Relaxed structures: Im-3m Li(110) on Fm-3m Ag(110)

4 cells of Li(110) on 3 of Ag(110), with [1-10] along [1-1-2]; the film is strained by +1.8% and +1.8% in the plane and −1.3% along its normal. The learned potential PET-MAD placed the film on the substrate, for up to three pairs of terminations. DFT then relaxed up to 6 Å on each side of the interface, with the rest of the substrate held and the rest of the film rigid, and the same atoms of each slab alone.

The interface (Ag24Li20), relaxed in r2SCAN+rVV10:
44
Lattice="2.8869 4.0827 0 -5.7737 4.0827 0 0 0 34.56" pbc="T T F"
Ag -1.443 2.042 6.784
Ag 1.444 2.042 6.784
Ag -1.443 6.125 6.784
Ag -5.771 4.084 8.107
Ag -2.884 4.084 8.107
Ag 0.003 4.084 8.107
Ag -1.439 2.042 9.607
Ag -4.326 6.125 9.607
Ag -1.439 6.125 9.607
Ag 0.001 0.001 11.03
Ag -2.886 4.083 11.03
Ag 0.001 4.083 11.03
Ag -1.449 2.04 12.473
Ag 1.44 2.047 12.485
Ag -1.451 6.124 12.475
Ag -0.005 0.016 13.933
Ag -2.904 4.075 13.915
Ag -0.013 4.079 13.925
Ag -1.464 2.033 15.358
Ag 1.452 2.076 15.401
Ag -1.49 6.104 15.37
Ag 0.017 0.094 16.831
Ag -2.946 3.998 16.777
Ag -0.044 4.083 16.803
Li -1.582 5.732 18.133
Li -1.517 2.024 18.161
Li 1.46 2.507 18.205
Li -4.255 4.083 19.029
Li -0.219 4.027 20.157
Li -0.29 0.933 20.831
Li -2.969 6.048 20.9
Li -2.881 2.875 20.989
Li -1.57 1.897 23.294
Li 1.317 2.918 23.294
Li -4.457 3.939 23.294
Li -1.57 4.96 23.294
Li -0.129 0.875 25.688
Li -3.016 2.916 25.688
Li -0.13 3.937 25.688
Li -3.016 5.978 25.688
Li -1.575 1.902 28.031
Li 1.312 2.923 28.031
Li -4.462 3.944 28.031
Li -1.575 4.964 28.031

The strained slab of Im-3m Li(110) alone (Li20), relaxed in r2SCAN+rVV10:
20
Lattice="2.8869 4.0827 0 -5.7737 4.0827 0 0 0 23.04" pbc="T T F"
Li -1.619 1.86 6.786
Li 1.267 2.881 6.786
Li -4.506 3.902 6.786
Li -1.619 4.922 6.786
Li -0.173 0.835 9.127
Li -3.059 2.876 9.127
Li -0.173 3.897 9.127
Li -3.059 5.938 9.127
Li -1.614 1.855 11.517
Li 1.273 2.875 11.517
Li -4.501 3.896 11.517
Li -1.614 4.917 11.517
Li -0.174 0.832 13.911
Li -3.061 2.873 13.911
Li -0.174 3.894 13.911
Li -3.061 5.935 13.911
Li -1.619 1.86 16.254
Li 1.268 2.88 16.254
Li -4.506 3.901 16.254
Li -1.619 4.922 16.254
